Relaxed surfaces of Zn3BeSe4 (P-43m)

Miller indices refer to the conventional cell with roughly a = 5.6 Å. A slab's termination, or an adsorbate's site, needn't be the most stable one. Unless it was free, the lattice is the bulk crystal's, which may come from another functional.

A (110) slab (5 Be, 20 Se and 15 Zn atoms), relaxed in r2SCAN+rVV10 with the first 16 atoms held:
40
Lattice="5.518 0 0 0 7.8036 0 0 0 31.6015" pbc="T T F"
Se 1.306 0 12.719
Zn 2.759 1.951 12.823
Zn 2.759 5.853 12.823
Se 1.306 3.902 12.926
Zn 0 0 14.774
Se 4.212 2.054 14.774
Be 0 3.902 14.774
Se 4.212 5.749 14.774
Se 1.306 3.902 16.621
Zn 2.759 1.951 16.725
Zn 2.759 5.853 16.725
Se 1.306 0 16.828
Be 0 0 18.675
Se 4.212 1.848 18.675
Zn 0 3.902 18.675
Se 4.212 5.956 18.675
Se 4.138 2.086 6.792
Se 4.138 5.718 6.792
Zn 5.124 0 7.401
Be 5.15 3.902 7.448
Zn 2.786 1.95 8.81
Se 1.31 3.902 8.843
Zn 2.786 5.853 8.81
Se 1.33 0 9.055
Se 4.191 1.847 10.845
Se 4.191 5.957 10.845
Be 5.517 0 10.891
Zn 5.504 3.902 10.898
Se 1.277 0 20.548
Zn 2.751 1.94 20.609
Zn 2.751 5.864 20.609
Se 1.3 3.902 20.739
Se 4.214 2.045 22.569
Be 5.506 3.902 22.624
Se 4.214 5.759 22.569
Zn 0.043 0 22.694
Zn 2.365 1.992 24.063
Zn 2.365 5.812 24.063
Se 1.069 3.902 24.559
Se 1.311 0 24.764
